Relaxed structures from a DFT study of TaCl5 adsorbed on AlN(0001), with NH2 on three in four of the top Al atoms and NH3 on the rest

They can include metastable forms and reference structures, such as a clean host or a free molecule. Learned potentials proposed many of the starting structures, and made any amorphous part.

A slab (Al48Cl5H36N60Ta), relaxed in r2SCAN+rVV10 with the first 57 atoms held:
150
Lattice="10.7517 0 0 -5.3759 9.3113 0 0 0 33" pbc="T T F"
H 1.787 0.009 5
H -0.886 1.552 5
H 1.786 3.095 5
H 7.163 3.113 5
H 4.49 4.656 5
H 1.787 6.216 5
H 7.163 6.199 5
H -0.885 7.759 5
H 1.787 9.303 5
N 7.169 0.002 6.022
N 4.48 1.552 6.023
N 9.854 1.552 6.022
N 1.793 3.106 6.022
N 7.169 3.103 6.022
N -0.896 4.656 6.023
N 4.478 4.656 6.022
N -3.583 6.209 6.023
N 1.793 6.206 6.022
N -0.897 7.76 6.023
N 4.48 7.759 6.023
N -3.583 9.31 6.023
Al 3.621 0.063 6.587
Al 0.896 1.552 6.617
Al 6.199 1.552 6.587
Al 3.62 3.041 6.587
Al -1.755 3.167 6.587
Al 0.823 4.656 6.587
Al 6.272 4.656 6.617
Al -1.755 6.144 6.587
Al 3.62 6.271 6.587
Al 0.896 7.76 6.617
Al 6.199 7.759 6.587
Al 3.621 9.248 6.587
N 3.584 0 8.482
N 8.96 0 8.482
N 0.896 1.552 8.482
N 6.272 1.552 8.482
N -1.792 3.104 8.482
N 3.584 3.104 8.482
N 0.896 4.656 8.482
N 6.272 4.656 8.482
N -1.792 6.207 8.482
N 3.584 6.207 8.482
N -4.48 7.759 8.482
N 0.896 7.759 8.482
Al 1.792 0 9.07
Al 7.168 0 9.07
Al -0.896 1.552 9.07
Al 4.48 1.552 9.07
Al 1.792 3.104 9.07
Al 7.168 3.104 9.07
Al -0.896 4.656 9.07
Al 4.48 4.656 9.07
Al -3.584 6.207 9.07
Al 1.792 6.207 9.07
Al -0.896 7.759 9.07
Al 4.48 7.759 9.07
N 1.789 0.004 10.949
N -0.893 1.549 10.948
N 1.785 3.104 10.948
N 1.794 6.212 10.949
N 7.164 6.204 10.947
N 1.788 9.308 10.948
N 4.481 1.553 10.951
N 7.168 3.111 10.954
N -0.896 4.659 10.961
N 4.486 4.652 10.952
N -0.891 7.751 10.95
N 4.481 7.759 10.961
Al -1.79 9.304 11.547
Al 8.954 0.004 11.564
Al 0.894 1.555 11.578
Al 6.277 1.554 11.561
Al -1.788 3.098 11.563
Al 3.575 3.104 11.559
Al 0.903 4.662 11.567
Al 6.273 4.661 11.586
Al -1.805 6.21 11.572
Al 3.584 6.199 11.564
Al -4.471 7.756 11.563
Al 0.899 7.758 11.581
N 6.275 1.562 13.441
N -1.777 3.095 13.443
N 3.565 3.094 13.438
N 3.596 6.192 13.446
N -4.467 7.756 13.449
N -1.784 9.299 13.415
N 3.574 9.31 13.445
N 0.894 1.556 13.454
N 0.903 4.676 13.451
N 6.275 4.668 13.469
N -1.823 6.208 13.463
N 0.9 7.758 13.458
Al 1.808 0.011 14.045
Al 4.477 1.544 13.969
Al -0.896 4.658 13.978
Al 4.483 7.759 13.963
Al 7.157 0.006 14.089
Al 9.859 1.539 14.089
Al 1.774 3.109 14.082
Al 7.182 3.11 14.061
Al 4.481 4.625 14.068
Al 1.811 6.225 14.088
Al 7.144 6.214 14.124
Al -0.894 7.756 14.058
N 1.91 0.115 15.886
N 7.026 0.07 15.93
N 9.908 1.397 15.932
N 4.437 1.469 15.897
N 1.608 3.168 15.925
N 7.317 3.225 15.888
N 4.569 4.427 15.893
N -0.87 4.724 15.911
N 1.972 6.357 15.924
N -0.83 7.646 15.908
N 4.568 7.794 15.887
N 7.112 6.199 16.094
H 1.06 0.54 16.248
H 5.22 0.883 16.213
H 3.529 1.033 16.167
H -0.071 4.165 16.238
H 7.208 5.183 16.247
H -0.787 5.721 16.194
H 5.37 7.256 16.233
H 0.018 8.113 16.225
H 4.68 8.779 16.174
H 4.534 2.42 16.263
H -1.739 4.33 16.279
H 3.696 7.417 16.268
H 7.188 0.939 16.415
H 8.006 2.676 16.379
H 6.469 3.281 16.434
H 1.858 4.03 16.39
H 3.738 4.214 16.424
H 2.66 5.783 16.391
H -2.723 6.562 16.353
H -1.561 8.116 16.429
H -3.403 8.549 16.386
H 9.087 1.139 16.458
H -0.287 2.06 16.455
H 1.917 2.39 16.493
H 5.14 5.04 16.455
H 1.176 6.475 16.536
H 1.989 8.604 16.481
Cl 4.436 6.046 18.736
Cl -4.348 8.604 18.811
Cl 6.974 4.039 18.913
Cl -1.753 6.594 18.877
Ta 6.717 6.333 19.119
Cl 6.64 6.38 21.364

A slab (Al48Cl5H36N60Ta), relaxed in r2SCAN+rVV10 with the first 57 atoms held:
150
Lattice="10.7517 0 0 -5.3759 9.3113 0 0 0 33" pbc="T T F"
H 1.787 0.009 5
H -0.886 1.552 5
H 1.786 3.095 5
H 7.163 3.113 5
H 4.49 4.656 5
H 1.787 6.216 5
H 7.163 6.199 5
H -0.885 7.759 5
H 1.787 9.303 5
N 7.169 0.002 6.022
N 4.48 1.552 6.023
N 9.854 1.552 6.022
N 1.793 3.106 6.022
N 7.169 3.103 6.022
N -0.896 4.656 6.023
N 4.478 4.656 6.022
N -3.583 6.209 6.023
N 1.793 6.206 6.022
N -0.897 7.76 6.023
N 4.48 7.759 6.023
N -3.583 9.31 6.023
Al 3.621 0.063 6.587
Al 0.896 1.552 6.617
Al 6.199 1.552 6.587
Al 3.62 3.041 6.587
Al -1.755 3.167 6.587
Al 0.823 4.656 6.587
Al 6.272 4.656 6.617
Al -1.755 6.144 6.587
Al 3.62 6.271 6.587
Al 0.896 7.76 6.617
Al 6.199 7.759 6.587
Al 3.621 9.248 6.587
N 3.584 0 8.482
N 8.96 0 8.482
N 0.896 1.552 8.482
N 6.272 1.552 8.482
N -1.792 3.104 8.482
N 3.584 3.104 8.482
N 0.896 4.656 8.482
N 6.272 4.656 8.482
N -1.792 6.207 8.482
N 3.584 6.207 8.482
N -4.48 7.759 8.482
N 0.896 7.759 8.482
Al 1.792 0 9.07
Al 7.168 0 9.07
Al -0.896 1.552 9.07
Al 4.48 1.552 9.07
Al 1.792 3.104 9.07
Al 7.168 3.104 9.07
Al -0.896 4.656 9.07
Al 4.48 4.656 9.07
Al -3.584 6.207 9.07
Al 1.792 6.207 9.07
Al -0.896 7.759 9.07
Al 4.48 7.759 9.07
N 1.791 0.005 10.947
N 7.168 3.108 10.949
N 4.483 4.651 10.949
N 1.795 6.213 10.948
N 7.158 6.207 10.95
N -0.891 7.76 10.949
N 1.788 9.309 10.948
N -0.89 1.548 10.954
N 4.479 1.551 10.96
N 1.785 3.101 10.952
N -0.896 4.654 10.952
N 4.483 7.758 10.961
Al -1.799 6.21 11.547
Al 8.953 0 11.564
Al 0.9 1.547 11.586
Al 6.279 1.555 11.564
Al 3.576 3.108 11.564
Al 8.959 3.098 11.561
Al 0.901 4.663 11.559
Al 6.269 4.653 11.581
Al 3.586 6.199 11.567
Al -4.471 7.769 11.57
Al 0.9 7.76 11.579
Al -1.798 9.305 11.562
N 6.276 1.561 13.446
N -1.785 3.095 13.442
N 3.564 3.101 13.446
N 0.897 4.677 13.439
N -1.806 6.207 13.415
N -1.8 9.301 13.448
N 3.569 9.303 13.445
N 0.905 1.542 13.469
N 6.268 4.652 13.457
N 3.598 6.192 13.451
N -4.465 7.784 13.461
N 0.9 7.759 13.456
Al 4.477 1.549 13.963
Al -0.901 4.662 13.969
Al -0.895 7.74 14.048
Al 4.483 7.758 13.979
Al 1.81 0.016 14.122
Al 7.154 0.003 14.09
Al 9.855 1.536 14.064
Al 1.765 3.117 14.066
Al 7.178 3.11 14.089
Al 4.485 4.63 14.088
Al 1.806 6.221 14.082
Al 7.164 6.206 14.055
N 7.006 0.033 15.933
N 9.885 1.363 15.892
N 4.461 1.463 15.888
N 1.549 3.14 15.891
N 7.299 3.191 15.93
N 4.52 4.425 15.924
N -0.946 4.734 15.897
N 7.038 6.205 15.904
N 1.94 6.335 15.926
N -0.857 7.6 15.89
N 4.531 7.703 15.914
N 1.819 0.047 16.087
H 5.257 0.874 16.178
H 3.593 1.036 16.231
H -1.844 4.348 16.214
H 7.018 5.236 16.221
H -0.869 5.738 16.168
H 5.354 7.132 16.195
H 3.648 7.292 16.243
H -0.062 8.123 16.249
H 0.897 0.476 16.252
H 4.569 2.408 16.267
H -0.171 4.173 16.262
H 4.626 8.653 16.28
H 9.064 1.035 16.379
H -0.395 2.065 16.444
H 7.972 2.615 16.413
H 1.781 3.965 16.423
H 3.677 4.122 16.393
H 2.562 5.688 16.391
H -2.938 6.601 16.419
H -1.646 7.988 16.39
H -3.702 8.384 16.35
H 7.19 0.874 16.459
H 1.792 2.338 16.454
H 6.457 3.284 16.482
H 5.022 5.055 16.534
H 1.112 6.457 16.494
H 1.928 8.531 16.457
Cl 2.934 2.469 18.758
Cl -1.042 8.877 18.804
Cl -0.001 1.087 18.923
Cl -3.988 7.454 18.893
Ta 2.166 0.302 19.14
Cl 2.251 0.347 21.385

A slab (Al48Cl5H36N60Ta), relaxed in r2SCAN+rVV10 with the first 57 atoms held:
150
Lattice="10.7517 0 0 -5.3759 9.3113 0 0 0 33" pbc="T T F"
H 1.787 0.009 5
H -0.886 1.552 5
H 1.786 3.095 5
H 7.163 3.113 5
H 4.49 4.656 5
H 1.787 6.216 5
H 7.163 6.199 5
H -0.885 7.759 5
H 1.787 9.303 5
N 7.169 0.002 6.022
N 4.48 1.552 6.023
N 9.854 1.552 6.022
N 1.793 3.106 6.022
N 7.169 3.103 6.022
N -0.896 4.656 6.023
N 4.478 4.656 6.022
N -3.583 6.209 6.023
N 1.793 6.206 6.022
N -0.897 7.76 6.023
N 4.48 7.759 6.023
N -3.583 9.31 6.023
Al 3.621 0.063 6.587
Al 0.896 1.552 6.617
Al 6.199 1.552 6.587
Al 3.62 3.041 6.587
Al -1.755 3.167 6.587
Al 0.823 4.656 6.587
Al 6.272 4.656 6.617
Al -1.755 6.144 6.587
Al 3.62 6.271 6.587
Al 0.896 7.76 6.617
Al 6.199 7.759 6.587
Al 3.621 9.248 6.587
N 3.584 0 8.482
N 8.96 0 8.482
N 0.896 1.552 8.482
N 6.272 1.552 8.482
N -1.792 3.104 8.482
N 3.584 3.104 8.482
N 0.896 4.656 8.482
N 6.272 4.656 8.482
N -1.792 6.207 8.482
N 3.584 6.207 8.482
N -4.48 7.759 8.482
N 0.896 7.759 8.482
Al 1.792 0 9.07
Al 7.168 0 9.07
Al -0.896 1.552 9.07
Al 4.48 1.552 9.07
Al 1.792 3.104 9.07
Al 7.168 3.104 9.07
Al -0.896 4.656 9.07
Al 4.48 4.656 9.07
Al -3.584 6.207 9.07
Al 1.792 6.207 9.07
Al -0.896 7.759 9.07
Al 4.48 7.759 9.07
N 1.79 0.006 10.939
N 1.789 3.104 10.949
N 4.483 4.657 10.948
N 7.164 6.202 10.943
N -0.884 7.757 10.948
N 1.79 9.306 10.95
N 9.857 1.545 10.955
N 4.485 1.555 10.961
N 7.162 3.103 10.952
N -0.894 4.653 10.951
N 1.79 6.214 10.958
N 4.476 7.763 10.963
Al -1.795 6.209 11.549
Al -4.471 7.762 11.55
Al -1.796 9.304 11.543
Al 8.945 0.003 11.581
Al 6.285 1.543 11.573
Al 0.898 1.553 11.576
Al 3.579 3.112 11.563
Al 8.956 3.1 11.555
Al 0.899 4.658 11.569
Al 6.269 4.655 11.581
Al 3.583 6.202 11.568
Al 0.903 7.766 11.596
N 3.577 3.107 13.445
N 8.955 3.102 13.427
N -1.795 6.209 13.42
N -4.464 7.766 13.421
N -1.798 9.302 13.409
N 8.932 -0.001 13.48
N 6.287 1.531 13.468
N 0.902 1.555 13.451
N 0.894 4.665 13.455
N 6.267 4.655 13.458
N 3.591 6.2 13.452
N 0.907 7.774 13.488
Al 4.476 1.542 13.942
Al -0.907 4.656 13.981
Al -0.903 7.76 14.043
Al 4.496 7.758 13.967
Al 1.8 0.008 14.06
Al -0.892 1.559 14.057
Al 1.783 3.109 14.088
Al 7.171 3.106 14.076
Al 4.484 4.645 14.095
Al -3.583 6.207 14.057
Al 1.802 6.213 14.082
Al 7.157 0.002 14.177
N 1.908 0.105 15.915
N -0.83 1.5 15.896
N 4.455 1.488 15.851
N 1.664 3.179 15.93
N 7.208 3.177 15.918
N 4.518 4.529 15.938
N -0.996 4.67 15.917
N 7.094 6.246 15.914
N 1.929 6.323 15.916
N -0.867 7.692 15.876
N 4.677 7.79 15.876
H 3.567 1.03 16.148
H 5.55 7.268 16.126
H 5.238 0.959 16.234
H -0.02 2.039 16.205
H 4.519 2.437 16.227
H -1.887 4.209 16.193
H -0.981 5.651 16.237
H 4.754 8.771 16.188
N 1.905 9.267 16.221
H 8.246 0.288 16.317
H 1.116 0.582 16.333
H 6.317 3.54 16.255
H -0.212 4.145 16.309
H 7.072 5.316 16.321
H 2.706 5.835 16.343
H -2.847 6.68 16.343
H 0.021 7.893 16.309
H 2.004 8.234 16.271
H 9.162 1.933 16.403
H 7.336 2.32 16.438
H 1.785 4.083 16.364
H 3.702 4.211 16.439
H 3.893 7.375 16.369
H -1.536 8.219 16.421
H -3.442 8.529 16.402
H 2.031 2.467 16.546
H 5.035 5.168 16.526
H 1.152 6.296 16.561
Cl 5.27 1.48 18.758
Cl 8.522 1.892 18.761
Cl 0.325 7.513 18.751
Cl 3.569 7.929 18.778
Ta 7.106 0.056 18.879
Cl 7.098 0.054 21.148

A slab (Al48Cl5H36N60Ta), relaxed in r2SCAN+rVV10 with the first 57 atoms held:
150
Lattice="10.7517 0 0 -5.3759 9.3113 0 0 0 33" pbc="T T F"
H 1.787 0.009 5
H -0.886 1.552 5
H 1.786 3.095 5
H 7.163 3.113 5
H 4.49 4.656 5
H 1.787 6.216 5
H 7.163 6.199 5
H -0.885 7.759 5
H 1.787 9.303 5
N 7.169 0.002 6.022
N 4.48 1.552 6.023
N 9.854 1.552 6.022
N 1.793 3.106 6.022
N 7.169 3.103 6.022
N -0.896 4.656 6.023
N 4.478 4.656 6.022
N -3.583 6.209 6.023
N 1.793 6.206 6.022
N -0.897 7.76 6.023
N 4.48 7.759 6.023
N -3.583 9.31 6.023
Al 3.621 0.063 6.587
Al 0.896 1.552 6.617
Al 6.199 1.552 6.587
Al 3.62 3.041 6.587
Al -1.755 3.167 6.587
Al 0.823 4.656 6.587
Al 6.272 4.656 6.617
Al -1.755 6.144 6.587
Al 3.62 6.271 6.587
Al 0.896 7.76 6.617
Al 6.199 7.759 6.587
Al 3.621 9.248 6.587
N 3.584 0 8.482
N 8.96 0 8.482
N 0.896 1.552 8.482
N 6.272 1.552 8.482
N -1.792 3.104 8.482
N 3.584 3.104 8.482
N 0.896 4.656 8.482
N 6.272 4.656 8.482
N -1.792 6.207 8.482
N 3.584 6.207 8.482
N -4.48 7.759 8.482
N 0.896 7.759 8.482
Al 1.792 0 9.07
Al 7.168 0 9.07
Al -0.896 1.552 9.07
Al 4.48 1.552 9.07
Al 1.792 3.104 9.07
Al 7.168 3.104 9.07
Al -0.896 4.656 9.07
Al 4.48 4.656 9.07
Al -3.584 6.207 9.07
Al 1.792 6.207 9.07
Al -0.896 7.759 9.07
Al 4.48 7.759 9.07
N 1.791 0.005 10.947
N 7.167 3.109 10.949
N 4.483 4.651 10.949
N 1.795 6.213 10.948
N -0.892 7.76 10.949
N 1.788 9.31 10.947
N -0.89 1.548 10.954
N 4.478 1.551 10.961
N 1.786 3.101 10.952
N -0.896 4.655 10.952
N 7.158 6.208 10.95
N 4.483 7.758 10.961
Al -1.8 6.21 11.548
Al 8.953 0 11.562
Al 0.9 1.548 11.586
Al 6.279 1.555 11.564
Al 3.576 3.108 11.564
Al 8.959 3.098 11.561
Al 0.901 4.662 11.56
Al 6.269 4.654 11.582
Al 3.586 6.198 11.567
Al -4.471 7.769 11.572
Al 0.9 7.76 11.578
Al -1.799 9.305 11.562
N 6.276 1.562 13.445
N -1.785 3.096 13.441
N 3.564 3.1 13.447
N 0.897 4.677 13.439
N -1.806 6.207 13.417
N 3.597 6.191 13.45
N -1.801 9.302 13.448
N 3.568 9.303 13.441
N 0.905 1.544 13.469
N 6.269 4.654 13.459
N -4.464 7.786 13.463
N 0.9 7.759 13.453
Al 4.477 1.549 13.963
Al -0.902 4.662 13.97
Al -0.894 7.741 14.044
Al 4.481 7.758 13.975
Al 1.808 0.018 14.124
Al 7.154 0.003 14.088
Al 9.853 1.536 14.06
Al 1.765 3.118 14.07
Al 7.178 3.11 14.089
Al 4.485 4.631 14.088
Al 1.805 6.22 14.082
Al 7.164 6.208 14.062
N 7.007 0.033 15.931
N 9.887 1.362 15.887
N 4.468 1.454 15.886
N 1.554 3.14 15.896
N 7.299 3.193 15.93
N 4.52 4.424 15.924
N -0.946 4.735 15.898
N 7.036 6.21 15.913
N 1.939 6.334 15.925
N -0.855 7.601 15.885
N 4.522 7.702 15.907
N 1.807 0.057 16.093
H 0.876 0.477 16.242
H 5.265 0.865 16.172
H 3.6 1.03 16.234
H -1.844 4.35 16.215
H 7.017 5.241 16.23
H -0.87 5.74 16.167
H 5.344 7.133 16.193
H 3.638 7.289 16.233
H -0.063 8.126 16.248
H 4.578 2.398 16.268
H -0.171 4.176 16.266
H 4.614 8.651 16.275
H 9.067 1.045 16.382
H -0.389 2.07 16.428
H 7.971 2.619 16.417
H 1.782 3.966 16.429
H 3.679 4.114 16.391
H 2.559 5.686 16.39
H -2.946 6.609 16.437
H -1.647 7.984 16.382
H -3.708 8.393 16.355
H 7.198 0.873 16.456
H 1.8 2.339 16.458
H 6.456 3.289 16.481
H 5.018 5.055 16.536
H 1.11 6.457 16.492
H 1.929 8.53 16.454
Cl 3.09 2.415 18.735
Cl -1.218 8.677 18.832
Cl 0.027 1.396 18.913
Cl -4.326 7.61 18.871
Ta 2.085 0.348 19.124
Cl 2.155 0.388 21.369
